Relaxed structures: Pnma SrSnO3(001) on I-42d CuInSe2(110)

2 cells of SrSnO3(001) on 2 of CuInSe2(110), with [010] along [1-10]; the film is strained by +1.5% and +1.3% in the plane and −1.1% along its normal. The learned potential PET-MAD placed the film on the substrate, for up to three pairs of terminations. DFT then relaxed up to 6 Å on each side of the interface, with the rest of the substrate held and the rest of the film rigid, and the same atoms of each slab alone.

The interface (22 Cu, 22 In, 84 O, 44 Se, 28 Sn and 28 Sr atoms), relaxed in r2SCAN+rVV10:
228
Lattice="4.7131 6.689 0 -9.4933 6.689 0 0 0 56" pbc="T T F"
Se -6.941 7.616 7.476
Se 0.162 7.616 7.476
Se -2.388 4.078 7.643
Se -4.778 10.767 7.643
In -9.012 6.515 8.347
In -1.908 6.515 8.347
Cu -6.826 9.763 8.364
Cu 0.277 9.763 8.364
Cu -6.184 6.815 9.585
Cu 0.919 6.815 9.585
Se -5.91 4.343 9.688
Se 1.193 4.343 9.688
In -1.187 3.265 9.79
In -3.577 9.954 9.79
Se -3.761 7.378 9.92
Se 3.342 7.378 9.92
Se -7.209 7.451 11.689
Se -0.106 7.451 11.689
In -4.744 3.377 11.812
In 2.359 3.377 11.812
Cu -2.399 6.683 11.796
Cu 4.705 6.683 11.796
Se -2.302 4.273 11.946
Se -4.692 10.962 11.946
Se -1.115 0.937 13.737
Se -3.506 7.626 13.737
Cu -1.195 3.345 13.86
In -5.942 6.689 13.86
In 1.161 6.689 13.86
Cu -3.585 10.034 13.86
Se 1.099 4.08 13.984
Se -1.291 10.769 13.984
Se -2.453 4.08 15.782
Se -4.843 10.769 15.782
In 0 0 15.906
Cu -4.747 3.344 15.906
Cu 2.357 3.344 15.906
In -2.39 6.689 15.906
Se -7.057 7.626 16.029
Se 0.046 7.626 16.029
Se -5.862 4.282 17.828
Se 1.241 4.282 17.828
In -1.195 3.345 17.952
Cu -5.942 6.689 17.952
Cu 1.161 6.689 17.952
In -3.585 10.034 17.952
Se -3.648 7.424 18.075
Se 3.455 7.424 18.075
Se -7.199 7.424 19.874
Se -0.096 7.424 19.874
Cu 0 0 19.997
In -4.747 3.344 19.997
In 2.357 3.344 19.997
Cu -2.39 6.689 19.997
Se -2.31 4.282 20.121
Se -4.701 10.971 20.121
Se -1.115 0.937 21.919
Se -3.506 7.626 21.919
Cu -1.195 3.345 22.043
In -5.942 6.689 22.043
In 1.161 6.689 22.043
Cu -3.585 10.034 22.043
Se 1.099 4.08 22.166
Se -1.291 10.769 22.166
Se -2.477 4.045 23.943
Se -4.823 10.778 23.956
Cu -4.779 3.383 24.114
In -2.34 6.65 24.054
In 4.697 6.691 24.11
Cu -7.095 10.061 24.064
Se -7.093 7.676 24.183
Se 0.051 7.675 24.209
Se 1.2 4.371 25.89
In -1.133 3.274 26.044
Se -5.908 4.408 25.982
Cu 1.167 6.747 26.129
Cu -6.056 6.777 26.129
In -3.547 9.968 26.084
Se -3.711 7.37 26.155
Se 3.489 7.387 26.344
Cu -2.344 8.098 27.824
Cu -9.135 6.549 27.965
In -4.622 3.688 28.116
Se -2.156 4.436 28.116
Se 0.037 7.65 28.09
Se -4.836 10.896 28.131
In 1.927 3.582 28.232
Se -7.026 7.632 28.17
O -4.765 5.677 29.398
O 0.293 2.864 29.493
O 2.102 5.354 29.467
O -2.525 9.082 29.505
Sr -2.146 1.543 30.101
O 4.631 6.707 30.263
O 0.129 9.9 30.292
Sr -2.28 11.524 30.316
Sr -4.684 8.15 30.354
Sr -0.065 5.047 30.577
Sn -1.102 8.256 30.643
Sn -3.466 4.938 30.711
Sn -8.197 8.258 30.652
Sn -5.869 11.598 30.685
O -2.174 6.505 30.986
O -6.663 9.68 30.953
O -2.154 3.662 31.642
O -6.986 6.949 31.696
O 0.518 7.452 31.651
O -4.235 10.934 31.73
O 0.265 2.075 32.322
O -4.532 5.383 32.342
O 2.81 5.713 32.335
O -1.884 9.139 32.3
O -4.564 8.194 32.973
O 0.137 4.881 33.058
Sn -1.07 3.218 33.378
Sn -5.832 6.575 33.383
Sn 1.294 6.588 33.38
Sr 0.247 9.803 33.406
Sn -3.458 9.926 33.368
Sr -4.501 13.154 33.376
Sr 2.322 3.344 33.479
Sr -2.444 6.715 33.522
O 2.384 8.309 33.761
O -2.365 11.65 33.788
O -2.288 4.399 34.586
O -0.218 7.335 34.591
O -7.011 7.76 34.6
O -4.97 10.64 34.605
O 0.1 2.752 35.016
O 2.134 5.634 35.012
O -4.647 6.097 35.016
O -2.612 8.979 35.012
O 0.006 9.982 35.865
O -4.74 13.327 35.865
Sn -3.456 4.914 36.226
Sr -0.051 5.018 36.184
Sn -8.203 8.258 36.226
Sn -1.1 8.259 36.226
Sr -4.797 8.363 36.184
Sn -5.846 11.604 36.226
Sr 2.596 8.156 36.269
Sr -2.151 11.501 36.269
O -2.207 6.536 36.587
O -6.954 9.881 36.587
O -2.265 3.731 37.436
O -7.012 7.075 37.436
O 0.411 7.536 37.439
O -4.335 10.88 37.439
O 0.107 2.06 37.843
O -4.639 5.405 37.843
O 2.784 5.866 37.84
O -1.963 9.211 37.84
O 0.167 4.864 38.694
O -4.58 8.208 38.694
Sr 0.222 9.828 39.012
Sr -4.524 13.172 39.012
Sn -1.083 3.242 39.056
Sr 2.322 3.347 39.099
Sn -5.83 6.587 39.056
Sn 1.273 6.587 39.056
Sr -2.425 6.691 39.099
Sn -3.474 9.931 39.056
O 2.379 8.311 39.415
O -2.368 11.655 39.415
O -2.275 4.426 40.264
O -0.24 7.311 40.266
O -7.021 7.77 40.264
O -4.987 10.655 40.266
O 0.1 2.752 40.674
O 2.134 5.634 40.67
O -4.647 6.097 40.674
O -2.612 8.979 40.67
O 0.006 9.982 41.523
O -4.74 13.327 41.523
Sr -0.051 5.018 41.842
Sr -4.797 8.363 41.842
Sn -3.456 4.914 41.884
Sr 2.596 8.156 41.927
Sn -8.203 8.258 41.884
Sn -1.1 8.259 41.884
Sr -2.151 11.501 41.927
Sn -5.846 11.604 41.884
O -2.207 6.536 42.244
O -6.954 9.881 42.244
O -2.265 3.731 43.094
O -7.012 7.075 43.094
O 0.411 7.536 43.097
O -4.335 10.88 43.097
O 0.107 2.06 43.501
O -4.639 5.405 43.501
O 2.784 5.866 43.498
O -1.963 9.211 43.498
O 0.205 4.836 44.37
O -4.542 8.181 44.37
Sr 0.214 9.833 44.649
Sr -4.532 13.178 44.649
Sn -1.086 3.242 44.73
Sr 2.286 3.37 44.697
Sn -5.833 6.587 44.73
Sn 1.271 6.589 44.73
Sr -2.46 6.715 44.697
Sn -3.475 9.934 44.73
O 2.339 8.338 45.098
O -2.407 11.682 45.098
O -2.386 4.468 45.728
O -0.32 7.398 45.73
O -7.133 7.812 45.728
O -5.067 10.743 45.73
O 2.129 5.743 46.447
O -2.618 9.088 46.447
O -0.006 2.719 46.451
O -4.752 6.064 46.451
O 4.585 6.755 47.349
O -0.162 10.1 47.349
Sn -3.348 4.889 47.445
Sn -8.095 8.234 47.445
Sn -1.039 8.165 47.446
Sn -5.785 11.51 47.446
Sr 2.462 8.253 47.633
Sr -2.285 11.598 47.633
Sr 0.059 4.941 47.809
Sr -4.688 8.286 47.809
O 2.214 3.421 47.871
O -2.533 6.765 47.871
O -2.084 3.86 48.518
O -6.83 7.205 48.518
O 0.356 7.318 48.519
O -4.391 10.663 48.519

The strained slab of Pnma SrSnO3(001) alone (84 O, 28 Sn and 28 Sr atoms), relaxed in r2SCAN+rVV10:
140
Lattice="4.7131 6.689 0 -9.4933 6.689 0 0 0 32" pbc="T T F"
O -0.079 2.629 6.532
O 2.193 5.852 6.531
O -4.826 5.973 6.532
O -2.553 9.199 6.531
Sr 2.489 8.237 7.236
O 0.301 9.779 7.21
Sr -2.26 11.583 7.232
O -4.448 13.125 7.209
Sr 0.079 4.93 7.406
Sr -4.665 8.273 7.406
Sn -3.573 4.952 7.613
Sn -8.319 8.297 7.613
Sn -1.17 8.361 7.612
Sn -5.918 11.705 7.612
O -2.064 6.44 7.718
O -6.808 9.783 7.72
O -2.168 3.775 8.601
O -6.917 7.118 8.602
O 0.41 7.435 8.601
O -4.335 10.781 8.602
O 0.218 2.029 9.33
O -4.528 5.374 9.33
O 2.858 5.776 9.328
O -1.889 9.119 9.329
O 0.197 4.847 9.952
O -4.55 8.192 9.951
Sn -1.087 3.252 10.319
Sn -5.833 6.596 10.319
Sn 1.267 6.592 10.318
Sn -3.479 9.937 10.318
Sr 2.329 3.345 10.4
Sr -2.417 6.689 10.399
Sr 0.256 9.81 10.354
Sr -4.489 13.153 10.353
O 2.335 8.345 10.679
O -2.41 11.689 10.68
O -2.276 4.427 11.546
O -0.238 7.316 11.547
O -7.023 7.771 11.546
O -4.984 10.661 11.547
O 0.08 2.77 11.964
O 2.115 5.652 11.961
O -4.666 6.115 11.964
O -2.632 8.997 11.961
O -0.013 10 12.813
O -4.76 13.345 12.813
Sr -0.07 5.036 13.132
Sr -4.817 8.381 13.132
Sn -3.476 4.932 13.175
Sr 2.576 8.174 13.217
Sn -8.222 8.276 13.175
Sn -1.119 8.277 13.175
Sr -2.17 11.519 13.217
Sn -5.866 11.622 13.175
O -2.226 6.554 13.535
O -6.973 9.899 13.535
O -2.285 3.749 14.384
O -7.031 7.093 14.384
O 0.392 7.554 14.387
O -4.355 10.898 14.387
O 0.088 2.079 14.792
O -4.659 5.423 14.792
O 2.764 5.884 14.788
O -1.982 9.229 14.788
O 0.147 4.882 15.643
O -4.6 8.226 15.643
Sn -1.102 3.26 16.004
Sr 2.302 3.365 16.047
Sn -5.849 6.605 16.004
Sn 1.253 6.605 16.004
Sr -2.445 6.709 16.047
Sr 0.203 9.846 15.96
Sn -3.493 9.95 16.004
Sr -4.544 13.19 15.96
O 2.359 8.329 16.364
O -2.387 11.673 16.364
O -2.294 4.444 17.212
O -0.259 7.329 17.214
O -7.041 7.789 17.212
O -5.006 10.673 17.214
O 0.08 2.77 17.622
O 2.115 5.652 17.619
O -4.666 6.115 17.622
O -2.632 8.997 17.619
O -0.013 10 18.471
O -4.76 13.345 18.471
Sn -3.476 4.932 18.832
Sr -0.07 5.036 18.79
Sn -8.222 8.276 18.832
Sn -1.119 8.277 18.832
Sr -4.817 8.381 18.79
Sn -5.866 11.622 18.832
Sr 2.576 8.174 18.875
Sr -2.17 11.519 18.875
O -2.226 6.554 19.193
O -6.973 9.899 19.193
O -2.285 3.749 20.042
O -7.031 7.093 20.042
O 0.392 7.554 20.045
O -4.355 10.898 20.045
O 0.088 2.079 20.45
O -4.659 5.423 20.45
O 2.764 5.884 20.446
O -1.982 9.229 20.446
O 0.186 4.854 21.318
O -4.561 8.199 21.318
Sr 2.267 3.388 21.645
Sr -2.48 6.733 21.645
Sr 0.195 9.851 21.597
Sr -4.552 13.196 21.597
Sn -1.106 3.26 21.678
Sn -5.853 6.605 21.678
Sn 1.252 6.607 21.678
Sn -3.495 9.952 21.678
O 2.32 8.356 22.046
O -2.427 11.701 22.046
O -2.406 4.486 22.676
O -0.34 7.416 22.679
O -7.152 7.83 22.676
O -5.086 10.761 22.679
O -0.025 2.737 23.399
O 2.109 5.761 23.395
O -4.772 6.082 23.399
O -2.637 9.106 23.395
O 4.565 6.773 24.297
O -0.182 10.118 24.297
Sn -3.368 4.907 24.393
Sn -1.058 8.184 24.395
Sn -8.114 8.252 24.393
Sn -5.805 11.528 24.395
Sr 2.443 8.271 24.582
Sr -2.304 11.616 24.582
O 2.195 3.439 24.819
Sr 0.039 4.959 24.757
O -2.552 6.783 24.819
Sr -4.708 8.304 24.757
O -2.103 3.878 25.466
O -6.85 7.223 25.466
O 0.336 7.336 25.467
O -4.411 10.681 25.467

The interface (22 Cu, 22 In, 84 O, 44 Se, 28 Sn and 28 Sr atoms), relaxed in r2SCAN+rVV10:
228
Lattice="4.7131 6.689 0 -9.4933 6.689 0 0 0 56" pbc="T T F"
Se -6.941 7.616 7.128
Se 0.162 7.616 7.128
Se -2.388 4.078 7.295
Se -4.778 10.767 7.295
In -9.012 6.515 8
In -1.908 6.515 8
Cu -6.826 9.763 8.016
Cu 0.277 9.763 8.016
Cu -6.184 6.815 9.237
Cu 0.919 6.815 9.237
Se -5.91 4.343 9.34
Se 1.193 4.343 9.34
In -1.187 3.265 9.442
In -3.577 9.954 9.442
Se -3.761 7.378 9.572
Se 3.342 7.378 9.572
Se -7.209 7.451 11.341
Se -0.106 7.451 11.341
Cu -2.399 6.683 11.448
Cu 4.705 6.683 11.448
In -4.744 3.377 11.464
In 2.359 3.377 11.464
Se -2.302 4.273 11.598
Se -4.692 10.962 11.598
Se -1.115 0.937 13.389
Se -3.506 7.626 13.389
Cu -1.195 3.345 13.512
In -5.942 6.689 13.512
In 1.161 6.689 13.512
Cu -3.585 10.034 13.512
Se 1.099 4.08 13.636
Se -1.291 10.769 13.636
Se -2.453 4.08 15.435
Se -4.843 10.769 15.435
In 0 0 15.558
Cu -4.747 3.344 15.558
Cu 2.357 3.344 15.558
In -2.39 6.689 15.558
Se -7.057 7.626 15.682
Se 0.046 7.626 15.682
Se -5.862 4.282 17.48
Se 1.241 4.282 17.48
In -1.195 3.345 17.604
Cu -5.942 6.689 17.604
Cu 1.161 6.689 17.604
In -3.585 10.034 17.604
Se -3.648 7.424 17.727
Se 3.455 7.424 17.727
Se -7.199 7.424 19.526
Se -0.096 7.424 19.526
Cu 0 0 19.649
In -4.747 3.344 19.649
In 2.357 3.344 19.649
Cu -2.39 6.689 19.649
Se -2.31 4.282 19.773
Se -4.701 10.971 19.773
Se -1.115 0.937 21.572
Se -3.506 7.626 21.572
Cu -1.195 3.345 21.695
In -5.942 6.689 21.695
In 1.161 6.689 21.695
Cu -3.585 10.034 21.695
Se 1.099 4.08 21.819
Se -1.291 10.769 21.819
Se -2.473 4.079 23.591
Se -4.849 10.759 23.599
Cu 2.356 3.345 23.739
Cu -0.042 10.013 23.736
In -2.384 6.69 23.753
In -4.779 13.367 23.751
Se -7.057 7.634 23.865
Se 0.059 7.619 23.877
Se -5.881 4.331 25.614
Se 1.23 4.333 25.628
In -1.15 3.288 25.687
In -3.557 9.986 25.73
Cu -5.926 6.739 25.792
Cu 1.171 6.748 25.841
Se -3.614 7.398 25.947
Se 3.496 7.397 25.949
In -7.129 9.876 27.643
In 0.021 9.959 27.642
Se -2.241 4.225 27.842
Cu -9.33 6.728 27.829
Cu -2.263 6.686 27.829
Se -4.723 10.946 27.837
Se -6.99 7.313 27.858
Se 0.044 7.395 27.851
O -0.538 0.503 29.626
O 1.686 3.656 29.58
O -5.282 3.849 29.58
O -3.055 7.009 29.624
Sr -3.15 4.744 30.735
Sr -7.925 8.024 30.718
Sr -0.982 8.138 30.668
O -3.108 9.7 30.743
Sr -5.689 11.536 30.694
Sn 0.458 4.66 30.797
O 1.648 6.3 30.786
Sn -4.295 8.006 30.773
Sn 2.806 8.009 30.772
Sn -1.928 11.35 30.798
O -0.894 3.137 31.045
O -5.622 6.417 31.082
O -0.916 5.846 31.768
O 1.24 8.9 31.752
O -5.663 9.182 31.75
O -3.505 12.252 31.768
O 1.496 4.083 32.443
O -1.054 10.54 32.443
O 3.687 7.231 32.456
O -3.251 7.461 32.455
O -3.135 4.691 33.253
O -7.874 8.027 33.256
Sn -1.92 6.329 33.535
Sr 1.509 6.422 33.496
Sn -6.665 9.66 33.529
Sn 0.454 9.68 33.53
Sr -3.245 9.771 33.497
Sn -4.301 13.033 33.535
Sr -0.569 2.881 33.618
Sr -5.311 6.224 33.628
O -0.652 7.948 33.826
O -5.415 11.297 33.806
O -2.766 2.219 34.729
O -0.686 5.178 34.731
O -7.52 5.557 34.729
O -5.428 8.525 34.73
O -0.37 0.582 35.159
O 1.66 3.468 35.156
O -5.116 3.927 35.159
O -3.087 6.813 35.156
O 1.723 6.271 36.008
O -3.023 9.616 36.008
Sr -2.932 4.548 36.327
Sr -7.679 7.892 36.327
Sn 0.473 4.65 36.369
Sn -4.273 7.995 36.369
Sn 2.829 7.995 36.369
Sr -0.868 8.096 36.412
Sn -1.918 11.339 36.369
Sr -5.614 11.44 36.412
O -0.777 3.028 36.73
O -5.524 6.373 36.73
O -0.717 5.83 37.582
O 1.314 8.718 37.579
O -5.463 9.174 37.582
O -3.433 12.063 37.579
O 1.66 4.158 37.983
O 3.689 7.046 37.987
O -3.087 7.502 37.983
O -1.057 10.39 37.987
O -3.151 4.7 38.837
O -7.897 8.045 38.837
Sr -0.558 2.875 39.242
Sr -5.304 6.219 39.242
Sn -1.9 6.322 39.199
Sr 1.505 6.423 39.155
Sn -6.647 9.666 39.199
Sn 0.456 9.667 39.199
Sr -3.241 9.767 39.155
Sn -4.29 13.012 39.199
O -0.649 7.943 39.558
O -5.396 11.288 39.558
O -2.741 2.254 40.407
O -0.71 5.141 40.409
O -7.488 5.599 40.407
O -5.456 8.486 40.409
O -0.37 0.582 40.817
O 1.66 3.468 40.813
O -5.116 3.927 40.817
O -3.087 6.813 40.813
O 1.723 6.271 41.666
O -3.023 9.616 41.666
Sr -2.932 4.548 41.985
Sn 0.473 4.65 42.027
Sr -7.679 7.892 41.985
Sn -4.273 7.995 42.027
Sn 2.829 7.995 42.027
Sn -1.918 11.339 42.027
Sr -0.868 8.096 42.07
Sr -5.614 11.44 42.07
O -0.777 3.028 42.388
O -5.524 6.373 42.388
O -0.717 5.83 43.24
O 1.314 8.718 43.237
O -5.463 9.174 43.24
O -3.433 12.063 43.237
O 1.66 4.158 43.641
O 3.689 7.046 43.645
O -3.087 7.502 43.641
O -1.057 10.39 43.645
O -3.038 4.601 44.474
O -7.785 7.945 44.474
Sr 1.517 6.429 44.816
Sr -3.23 9.774 44.816
Sr -0.628 2.948 44.864
Sr -5.375 6.293 44.864
Sn -1.897 6.309 44.856
Sn -6.644 9.653 44.856
Sn 0.442 9.682 44.873
Sn -4.305 13.026 44.873
O -0.713 7.986 45.234
O -5.46 11.331 45.234
O -2.738 2.107 45.871
O -7.485 5.451 45.871
O 1.429 3.322 46.2
O -3.317 6.667 46.2
O -0.722 5.361 46.363
O -5.468 8.705 46.363
O -0.357 0.564 46.663
O -5.103 3.909 46.663
O 1.8 6.221 47.413
O -2.947 9.566 47.413
Sn -1.994 1.435 47.608
Sn -6.74 4.78 47.608
Sn 0.69 4.459 47.652
Sn -4.056 7.803 47.652
Sr -0.74 8.022 47.771
Sr -5.486 11.366 47.771
Sr -2.956 4.643 47.92
Sr -7.702 7.987 47.92
O -0.841 3.135 47.986
O -5.588 6.479 47.986
O 1.308 8.883 48.715
O -3.439 12.227 48.715
O 2.025 3.652 48.852
O -2.721 6.997 48.852

The strained slab of Pnma SrSnO3(001) alone (84 O, 28 Sn and 28 Sr atoms), relaxed in r2SCAN+rVV10:
140
Lattice="4.7131 6.689 0 -9.4933 6.689 0 0 0 33.6" pbc="T T F"
O -0.406 0.356 7.238
O 1.865 3.58 7.237
O -5.153 3.701 7.238
O -2.881 6.924 7.237
O 1.454 6.462 7.915
Sr -0.735 8.005 7.939
O -3.293 9.807 7.915
Sr -5.481 11.349 7.939
Sr -3.041 4.625 8.113
Sr -7.787 7.969 8.113
Sn 0.612 4.601 8.319
Sn -4.134 7.946 8.319
Sn 2.924 7.882 8.32
Sn -1.823 11.226 8.32
O -0.897 3.115 8.427
O -5.644 6.459 8.427
O -0.791 5.78 9.308
O 1.341 8.806 9.308
O -5.537 9.124 9.307
O -3.405 12.15 9.308
O 1.569 4.18 10.035
O 3.643 7.124 10.037
O -3.178 7.524 10.035
O -1.104 10.468 10.037
O -3.156 4.706 10.658
O -7.903 8.051 10.658
Sn -1.873 6.302 11.025
Sn -6.62 9.646 11.025
Sn 0.486 9.65 11.025
Sn -4.26 12.995 11.025
Sr -0.541 2.864 11.107
Sr -5.288 6.209 11.107
Sr 1.496 6.433 11.06
Sr -3.25 9.777 11.06
O -0.583 7.898 11.387
O -5.329 11.242 11.387
O -2.72 2.236 12.252
O -0.685 5.128 12.254
O -7.467 5.581 12.252
O -5.432 8.473 12.254
O -0.326 0.553 12.671
O 1.703 3.439 12.667
O -5.073 3.898 12.671
O -3.043 6.784 12.667
O 1.767 6.242 13.52
O -2.98 9.587 13.52
Sr -2.889 4.519 13.839
Sr -7.635 7.863 13.839
Sn 0.516 4.621 13.881
Sn -4.23 7.966 13.881
Sn 2.872 7.966 13.881
Sr -0.824 8.067 13.924
Sn -1.874 11.31 13.881
Sr -5.571 11.412 13.924
O -0.734 2.999 14.241
O -5.48 6.344 14.241
O -0.673 5.801 15.094
O 1.357 8.689 15.09
O -5.42 9.146 15.094
O -3.39 12.034 15.09
O 1.703 4.129 15.495
O 3.733 7.017 15.498
O -3.043 7.473 15.495
O -1.014 10.361 15.498
O -3.107 4.671 16.349
O -7.854 8.016 16.349
Sn -1.857 6.293 16.71
Sr 1.549 6.394 16.667
Sn -6.603 9.637 16.71
Sn 0.5 9.638 16.71
Sr -3.198 9.739 16.667
Sn -4.247 12.983 16.71
Sr -0.514 2.846 16.753
Sr -5.261 6.19 16.753
O -0.606 7.915 17.07
O -5.352 11.259 17.07
O -2.698 2.225 17.919
O -0.666 5.112 17.921
O -7.444 5.57 17.919
O -5.413 8.457 17.921
O -0.326 0.553 18.329
O 1.703 3.439 18.325
O -5.073 3.898 18.329
O -3.043 6.784 18.325
O 1.767 6.242 19.178
O -2.98 9.587 19.178
Sr -2.889 4.519 19.497
Sn 0.516 4.621 19.539
Sr -7.635 7.863 19.497
Sn -4.23 7.966 19.539
Sn 2.872 7.966 19.539
Sn -1.874 11.31 19.539
Sr -0.824 8.067 19.582
Sr -5.571 11.412 19.582
O -0.734 2.999 19.899
O -5.48 6.344 19.899
O 1.357 8.689 20.748
O -3.39 12.034 20.748
O -0.673 5.801 20.752
O -5.42 9.146 20.752
O 1.703 4.129 21.153
O 3.733 7.017 21.156
O -3.043 7.473 21.153
O -1.014 10.361 21.156
O -2.995 4.572 21.986
O -7.741 7.916 21.986
Sr 1.56 6.4 22.328
Sr -3.187 9.745 22.328
Sr -0.585 2.919 22.376
Sr -5.331 6.264 22.376
Sn -1.854 6.28 22.368
Sn -6.6 9.624 22.368
Sn 0.485 9.653 22.384
Sn -4.261 12.997 22.384
O -0.67 7.957 22.746
O -5.416 11.302 22.746
O -2.695 2.078 23.382
O -7.442 5.422 23.382
O 1.473 3.293 23.711
O -3.274 6.638 23.711
O -0.678 5.332 23.875
O -5.425 8.676 23.875
O -0.313 0.535 24.175
O -5.06 3.88 24.175
O 1.843 6.192 24.925
O -2.904 9.537 24.925
Sn -1.95 1.407 25.119
Sn -6.697 4.751 25.119
Sn 0.734 4.43 25.164
Sn -4.013 7.774 25.164
Sr -0.696 7.993 25.283
Sr -5.443 11.337 25.283
Sr -2.912 4.614 25.431
Sr -7.659 7.958 25.431
O -0.798 3.106 25.498
O -5.545 6.45 25.498
O 1.351 8.854 26.227
O -3.395 12.198 26.227
O 2.068 3.623 26.364
O -2.678 6.968 26.364
